Relaxed structures: P21/c Pd7Se2(100) on R-3m Ti5Al2C3(0001)

1 cell of Pd7Se2(100) on 6 of Ti5Al2C3(0001), with [010] along [10-10]; the film is strained by −1.2% and −2.9% in the plane and +3.3% along its normal. The learned potential PET-MAD placed the film on the substrate, for up to three pairs of terminations. DFT then relaxed up to 6 Å on each side of the interface, with the rest of the substrate held and the rest of the film rigid, and the same atoms of each slab alone.

The interface (12 Al, 18 C, 42 Pd, 12 Se and 30 Ti atoms), relaxed in r2SCAN+rVV10:
114
Lattice="0 5.3017 0 -9.1828 0 0 0 0 44.8" pbc="T T F"
Al -7.647 0.882 6.625
Al -4.586 0.882 6.625
Al -1.525 0.882 6.625
Al -9.177 3.533 6.625
Al -6.116 3.533 6.625
Al -3.055 3.533 6.625
Ti -9.182 -0.001 8.854
Ti -6.121 -0.001 8.854
Ti -3.06 -0.001 8.854
Ti -7.652 2.65 8.854
Ti -4.59 2.65 8.854
Ti -1.53 2.65 8.854
C -9.182 1.766 10.015
C -6.121 1.766 10.015
C -3.06 1.766 10.015
C -7.651 4.417 10.015
C -4.59 4.417 10.015
C -1.53 4.417 10.015
Ti -7.652 0.883 11.159
Ti -4.591 0.883 11.159
Ti -1.53 0.883 11.159
Ti -6.121 3.534 11.159
Ti -3.06 3.534 11.159
Ti 0.001 3.534 11.159
Al -6.122 0 13.407
Al -3.061 0 13.407
Al 0 0 13.407
Al -7.652 2.651 13.407
Al -4.591 2.651 13.407
Al -1.53 2.651 13.407
Ti -7.652 0.884 15.691
Ti -4.591 0.884 15.691
Ti -1.53 0.884 15.691
Ti -6.122 3.534 15.691
Ti -3.061 3.534 15.691
Ti 0 3.534 15.691
C -6.124 1.769 16.771
C -3.061 1.774 16.769
C 0.001 1.769 16.772
C -7.653 4.418 16.77
C -4.592 4.421 16.768
C -1.529 4.42 16.769
Ti -3.061 0.006 18.049
Ti -4.596 2.663 18.049
Ti -7.653 2.653 18.063
Ti -1.527 2.659 18.055
Ti -9.179 5.297 18.056
Ti -6.127 5.298 18.056
C -7.654 0.859 19.349
C -4.588 0.885 19.324
C -1.538 0.884 19.329
C -9.173 3.543 19.379
C -6.131 3.547 19.373
C -3.062 3.557 19.37
Ti -0.011 1.746 20.411
Ti -6.106 1.756 20.401
Ti -3.071 1.781 20.399
Ti -4.598 4.436 20.442
Ti -1.524 4.44 20.442
Ti -7.656 4.428 20.496
Pd -3.007 0.583 22.509
Pd -7.623 1.966 22.496
Pd -4.949 2.689 22.533
Pd -0.345 5.255 22.555
Pd -5.65 0.057 22.662
Pd -1.063 2.582 22.68
Se -7.562 4.16 23.575
Se -2.985 3.694 23.667
Pd -3.721 1.769 24.937
Pd -8.274 0.749 24.956
Pd -6.365 2.605 25.07
Pd -1.755 5.268 25.09
Pd -9.076 3.353 25.485
Pd -4.487 4.485 25.527
Se -5.333 1.155 26.741
Se -0.708 1.401 26.75
Pd -2.422 3.135 26.887
Pd -7.016 4.681 26.889
Pd -3.073 0.475 27.824
Pd -7.644 2.034 27.841
Pd -4.955 3.158 28.183
Pd -0.34 4.708 28.196
Pd -5.559 0.419 29.186
Pd -0.958 2.154 29.182
Se -2.768 3.839 29.294
Se -7.336 4.017 29.307
Pd -8.066 0.758 30.468
Pd -3.474 1.806 30.463
Pd -6.127 2.596 30.884
Pd -1.536 5.245 30.879
Pd -8.783 3.384 31.297
Pd -4.186 4.431 31.288
Se -4.912 1.173 32.455
Se -0.297 1.345 32.463
Pd -2.11 3.029 32.578
Pd -6.692 4.775 32.574
Pd -2.745 0.445 33.521
Pd -7.321 2.07 33.531
Pd -4.604 3.178 33.886
Pd -0.008 4.639 33.883
Pd -5.282 0.448 34.884
Pd -0.686 2.066 34.88
Se -6.92 3.937 35.094
Se -2.33 3.879 35.076
Pd -7.828 0.742 36.005
Pd -3.235 1.774 35.992
Pd -5.798 2.556 36.798
Pd -1.209 5.258 36.788
Pd -8.429 3.369 36.98
Pd -3.831 4.446 36.97
Pd -1.706 2.644 37.978
Pd -6.285 5.178 37.979
Se -4.227 1.238 38.2
Se -8.838 1.276 38.202

The strained slab of P21/c Pd7Se2(100) alone (42 Pd and 12 Se atoms), relaxed in r2SCAN+rVV10:
54
Lattice="0 5.3017 0 -9.1828 0 0 0 0 30.24" pbc="T T F"
Se -2.456 3.433 7.012
Pd -8.11 1.793 7.644
Se -7.224 4.022 7.754
Pd -4.719 3.154 7.856
Pd -3.18 0.172 7.969
Pd -0.416 4.622 7.993
Pd -5.822 0.494 8.524
Pd -1.417 2.062 8.636
Pd -6.537 2.783 9.885
Pd -8.319 0.655 10.005
Pd -3.799 1.894 9.976
Pd -1.874 5.266 10.316
Pd -9.142 3.37 10.573
Pd -4.498 4.494 10.556
Se -5.419 1.25 11.663
Se -0.666 1.403 11.788
Pd -2.461 3.099 11.917
Pd -7.004 4.657 11.894
Pd -3.086 0.479 12.839
Pd -7.656 2.038 12.855
Pd -4.968 3.161 13.197
Pd -0.352 4.712 13.211
Pd -5.571 0.423 14.2
Pd -0.97 2.158 14.197
Se -2.78 3.842 14.308
Se -7.348 4.02 14.321
Pd -8.078 0.761 15.482
Pd -3.486 1.809 15.478
Pd -6.139 2.599 15.899
Pd -1.548 5.249 15.893
Pd -8.795 3.387 16.311
Pd -4.199 4.435 16.302
Se -4.925 1.177 17.469
Se -0.309 1.348 17.478
Pd -2.122 3.032 17.592
Pd -6.704 4.778 17.589
Pd -2.757 0.448 18.535
Pd -7.333 2.074 18.546
Pd -4.616 3.181 18.9
Pd -0.02 4.642 18.897
Pd -5.294 0.451 19.898
Pd -0.698 2.069 19.895
Se -6.932 3.941 20.108
Se -2.342 3.883 20.09
Pd -7.84 0.746 21.02
Pd -3.247 1.777 21.006
Pd -5.81 2.56 21.812
Pd -1.222 5.261 21.802
Pd -8.441 3.372 21.994
Pd -3.843 4.45 21.984
Pd -1.718 2.647 22.992
Pd -6.297 5.181 22.994
Se -4.239 1.241 23.214
Se -8.851 1.279 23.216

The interface (12 Al, 18 C, 42 Pd, 12 Se and 30 Ti atoms), relaxed in r2SCAN+rVV10:
114
Lattice="0 5.3017 0 -9.1828 0 0 0 0 44.8" pbc="T T F"
Al -7.647 0.882 6.708
Al -4.586 0.882 6.708
Al -1.525 0.882 6.708
Al -9.177 3.533 6.708
Al -6.116 3.533 6.708
Al -3.055 3.533 6.708
Ti -9.182 -0.001 8.937
Ti -6.121 -0.001 8.937
Ti -3.06 -0.001 8.937
Ti -7.652 2.65 8.937
Ti -4.59 2.65 8.937
Ti -1.53 2.65 8.937
C -9.182 1.766 10.098
C -6.121 1.766 10.098
C -3.06 1.766 10.098
C -7.651 4.417 10.098
C -4.59 4.417 10.098
C -1.53 4.417 10.098
Ti -7.652 0.883 11.241
Ti -4.591 0.883 11.241
Ti -1.53 0.883 11.241
Ti -6.121 3.534 11.241
Ti -3.06 3.534 11.241
Ti 0.001 3.534 11.241
Al -6.122 0 13.49
Al -3.061 0 13.49
Al 0 0 13.49
Al -7.652 2.651 13.49
Al -4.591 2.651 13.49
Al -1.53 2.651 13.49
Ti -7.652 0.884 15.774
Ti -4.591 0.884 15.774
Ti -1.53 0.884 15.774
Ti -6.122 3.534 15.774
Ti -3.061 3.534 15.774
Ti 0 3.534 15.774
C -3.062 1.768 16.848
C -1.53 4.42 16.846
C -9.181 1.768 16.852
C -6.123 1.768 16.854
C -7.653 4.419 16.854
C -4.592 4.419 16.852
Ti -3.065 0.002 18.143
Ti 0 0.003 18.14
Ti -7.657 2.648 18.137
Ti -4.59 2.651 18.132
Ti -1.528 2.65 18.137
Ti -6.117 5.298 18.143
C -4.582 0.859 19.443
C -1.522 0.899 19.406
C -6.104 3.544 19.432
C -3.067 3.537 19.42
C -0.008 3.515 19.429
C -7.673 0.879 19.456
Ti -6.119 1.772 20.461
Ti -3.066 1.802 20.496
Ti -7.659 4.387 20.509
Ti -1.528 4.43 20.463
Ti -9.18 1.784 20.571
Ti -4.584 4.381 20.567
Se -6.189 0.066 22.441
Se -1.746 0.851 22.499
Pd -7.343 2.601 22.604
Pd -4.7 2.07 22.677
Pd -2.492 3.477 22.694
Pd -9.144 4.495 22.677
Pd -0.295 2.076 24.117
Pd -4.74 4.386 24.121
Pd -7.427 0.197 24.562
Pd -2.913 1.079 24.605
Se -8.118 3.362 25.637
Pd -5.385 1.577 25.678
Se -3.494 3.164 25.72
Pd -0.782 4.983 25.658
Pd -5.962 4.09 26.743
Pd -1.328 2.471 26.768
Pd -7.825 1.396 27.096
Pd -3.262 5.161 27.12
Pd -3.854 2.406 28.09
Pd -8.436 4.141 28.086
Se -1.063 0.524 28.198
Se -5.631 0.702 28.211
Pd -6.361 2.745 29.372
Pd -1.769 3.793 29.367
Pd -9.014 1.931 29.783
Pd -4.422 4.583 29.788
Pd -7.078 0.069 30.2
Pd -2.482 1.117 30.192
Se -3.208 3.16 31.359
Se -7.775 3.332 31.367
Pd -4.987 1.46 31.478
Pd -0.405 5.016 31.481
Pd -1.021 2.462 32.467
Pd -5.592 4.021 32.483
Pd -7.47 1.394 32.839
Pd -2.903 5.145 32.825
Pd -3.538 2.458 33.764
Pd -8.13 4.06 33.758
Se -0.679 0.507 33.946
Se -5.262 0.696 33.959
Pd -6.033 2.702 35.134
Pd -1.446 3.804 35.115
Pd -8.639 1.955 35.502
Pd -4.044 4.553 35.515
Pd -6.78 5.277 35.748
Pd -2.186 1.229 35.752
Pd -0.07 5.035 37.139
Pd -4.664 1.46 37.16
Se -2.968 3.15 37.366
Se -7.561 3.343 37.367
Pd -0.745 2.349 37.922
Pd -5.341 4.146 37.924
Pd -2.554 0.067 38.162
Pd -7.152 1.122 38.163

The strained slab of P21/c Pd7Se2(100) alone (42 Pd and 12 Se atoms), relaxed in r2SCAN+rVV10:
54
Lattice="0 5.3017 0 -9.1828 0 0 0 0 28.8" pbc="T T F"
Se -1.774 0.539 6.529
Se -6.372 0.608 6.531
Pd -4.306 1.955 6.772
Pd -8.892 4.495 6.773
Pd -6.763 2.696 7.768
Pd -2.17 3.752 7.762
Pd -0.226 1.867 7.928
Pd -4.819 4.582 7.924
Pd -7.381 0.087 8.741
Pd -2.79 1.057 8.734
Se -3.673 3.202 9.642
Se -8.264 3.242 9.653
Pd -5.313 1.415 9.853
Pd -0.723 5.033 9.852
Pd -1.435 2.459 10.838
Pd -6.025 3.99 10.839
Pd -7.853 1.411 11.233
Pd -3.275 5.037 11.224
Pd -3.903 2.362 12.178
Pd -8.485 4.097 12.174
Se -1.112 0.48 12.286
Se -5.68 0.658 12.299
Pd -6.41 2.7 13.46
Pd -1.818 3.749 13.456
Pd -9.063 1.887 13.871
Pd -4.471 4.538 13.876
Pd -7.127 0.025 14.289
Pd -2.531 1.072 14.28
Se -3.256 3.116 15.447
Se -7.824 3.288 15.455
Pd -5.036 1.416 15.566
Pd -0.454 4.972 15.57
Pd -1.07 2.418 16.555
Pd -5.641 3.977 16.572
Pd -7.519 1.349 16.927
Pd -2.952 5.101 16.913
Pd -8.179 4.016 17.846
Pd -3.587 2.413 17.853
Se -0.728 0.462 18.035
Se -5.311 0.652 18.047
Pd -6.082 2.658 19.222
Pd -1.494 3.76 19.203
Pd -8.688 1.911 19.591
Pd -4.092 4.508 19.604
Pd -2.234 1.185 19.84
Pd -6.829 5.233 19.837
Pd -4.713 1.415 21.248
Pd -0.119 4.991 21.228
Se -3.017 3.106 21.455
Se -7.61 3.298 21.455
Pd -0.793 2.304 22.011
Pd -5.39 4.102 22.012
Pd -2.603 0.023 22.251
Pd -7.201 1.078 22.252

The interface (12 Al, 18 C, 42 Pd, 12 Se and 30 Ti atoms), relaxed in r2SCAN+rVV10:
114
Lattice="0 5.3017 0 -9.1828 0 0 0 0 44.8" pbc="T T F"
Al -7.647 0.882 6.587
Al -4.586 0.882 6.587
Al -1.525 0.882 6.587
Al -9.177 3.533 6.587
Al -6.116 3.533 6.587
Al -3.055 3.533 6.587
Ti -9.182 -0.001 8.817
Ti -6.121 -0.001 8.817
Ti -3.06 -0.001 8.817
Ti -7.652 2.65 8.817
Ti -4.59 2.65 8.817
Ti -1.53 2.65 8.817
C -9.182 1.766 9.978
C -6.121 1.766 9.978
C -3.06 1.766 9.978
C -7.651 4.417 9.978
C -4.59 4.417 9.978
C -1.53 4.417 9.978
Ti -7.652 0.883 11.121
Ti -4.591 0.883 11.121
Ti -1.53 0.883 11.121
Ti -6.121 3.534 11.121
Ti -3.06 3.534 11.121
Ti 0.001 3.534 11.121
Al -6.122 0 13.37
Al -3.061 0 13.37
Al 0 0 13.37
Al -7.652 2.651 13.37
Al -4.591 2.651 13.37
Al -1.53 2.651 13.37
Ti -7.652 0.884 15.653
Ti -4.591 0.884 15.653
Ti -1.53 0.884 15.653
Ti -6.122 3.534 15.653
Ti -3.061 3.534 15.653
Ti 0 3.534 15.653
C -9.178 1.77 16.733
C -6.124 1.772 16.736
C -3.063 1.77 16.73
C -7.652 4.42 16.736
C -4.595 4.42 16.733
C -1.529 4.42 16.73
Ti -6.128 0.005 18.039
Ti -7.648 2.661 18.024
Ti -4.603 2.657 18.011
Ti -1.525 2.656 18.008
Ti -9.179 5.299 18.016
Ti -3.062 5.296 18.004
C -7.631 0.891 19.34
C -4.623 0.885 19.31
C -1.529 0.861 19.287
C -3.047 3.537 19.299
C -0.001 3.545 19.316
C -6.13 3.558 19.355
Ti -9.175 1.761 20.349
Ti -3.076 1.753 20.31
Ti -6.118 1.812 20.43
Ti -7.686 4.428 20.444
Ti -4.562 4.407 20.393
Ti -1.529 4.425 20.418
Se -1.618 2.032 22.376
Pd -0.041 0.09 22.527
Se -5.763 0.279 22.522
Pd -4.212 2.706 22.46
Pd -8.238 2.894 22.499
Pd -3.093 5.246 22.486
Pd -6.279 2.166 24.108
Pd -1.547 3.661 24.152
Pd -7.228 4.794 24.384
Pd -4.527 4.322 24.656
Pd -8.961 1.592 24.878
Pd -2.376 0.794 25.091
Se -3.144 2.915 26.021
Se -7.567 3.104 26.081
Pd -4.952 1.2 26.265
Pd -0.275 4.655 26.304
Pd -1.01 2.191 27.317
Pd -5.51 3.738 27.267
Pd -7.43 1.087 27.58
Pd -2.814 4.838 27.594
Pd -3.432 2.091 28.58
Pd -8.033 3.826 28.584
Se -0.627 0.228 28.705
Se -5.242 0.406 28.692
Pd -5.948 2.439 29.861
Pd -1.357 3.487 29.866
Pd -8.601 1.649 30.282
Pd -4.011 4.301 30.277
Pd -2.074 0.861 30.694
Pd -6.661 5.115 30.686
Se -2.772 2.9 31.861
Se -7.387 3.072 31.853
Pd -4.585 1.216 31.976
Pd -9.166 4.772 31.972
Pd -0.588 2.21 32.977
Pd -5.2 3.769 32.961
Pd -7.08 1.089 33.285
Pd -2.493 4.893 33.281
Pd -3.123 2.151 34.257
Pd -7.711 3.832 34.261
Se -0.336 0.208 34.446
Se -4.925 0.46 34.44
Pd -5.65 2.455 35.635
Pd -1.06 3.517 35.639
Pd -8.25 1.679 35.9
Pd -3.658 4.294 35.904
Pd -1.796 0.908 36.328
Pd -6.384 5.067 36.328
Pd -4.263 1.063 37.57
Pd -8.854 4.911 37.568
Se -2.635 2.86 37.742
Se -7.223 3.117 37.736
Pd -0.322 2.292 38.26
Pd -4.917 3.682 38.266

The strained slab of P21/c Pd7Se2(100) alone (42 Pd and 12 Se atoms), relaxed in r2SCAN+rVV10:
54
Lattice="0 5.3017 0 -9.1828 0 0 0 0 30.24" pbc="T T F"
Se -1.5 2.885 6.914
Pd -3.256 4.579 7.292
Se -5.537 0.325 7.831
Pd -1.052 0.658 7.78
Pd -8.645 3.762 7.989
Pd -3.647 1.928 8.061
Pd -6.277 2.352 9.057
Pd -1.703 3.514 9.399
Pd -4.436 4.238 9.689
Pd -7.051 5.057 9.748
Pd -8.937 1.658 9.806
Pd -2.396 0.752 10.198
Se -7.57 3.094 11.103
Se -3.172 2.826 11.213
Pd -5.018 1.158 11.27
Pd -0.231 4.708 11.315
Pd -0.955 2.183 12.343
Pd -5.522 3.718 12.335
Pd -7.43 1.069 12.633
Pd -2.814 4.82 12.647
Pd -3.433 2.072 13.633
Pd -8.034 3.807 13.637
Se -5.243 0.388 13.745
Se -0.628 0.21 13.758
Pd -5.948 2.421 14.914
Pd -1.357 3.469 14.919
Pd -8.602 1.631 15.335
Pd -4.011 4.283 15.33
Pd -2.075 0.843 15.747
Pd -6.661 5.097 15.739
Se -2.772 2.882 16.914
Se -7.387 3.053 16.906
Pd -4.585 1.198 17.028
Pd -9.166 4.753 17.025
Pd -0.589 2.192 18.03
Pd -5.201 3.751 18.014
Pd -7.08 1.071 18.338
Pd -2.494 4.875 18.333
Pd -3.123 2.133 19.31
Pd -7.712 3.814 19.314
Se -0.336 0.19 19.498
Se -4.926 0.441 19.493
Pd -5.651 2.437 20.688
Pd -1.061 3.499 20.691
Pd -8.25 1.661 20.953
Pd -3.658 4.275 20.956
Pd -1.796 0.89 21.38
Pd -6.384 5.049 21.381
Pd -4.264 1.044 22.623
Pd -8.854 4.893 22.621
Se -2.635 2.842 22.795
Se -7.223 3.099 22.789
Pd -0.322 2.274 23.313
Pd -4.917 3.663 23.319
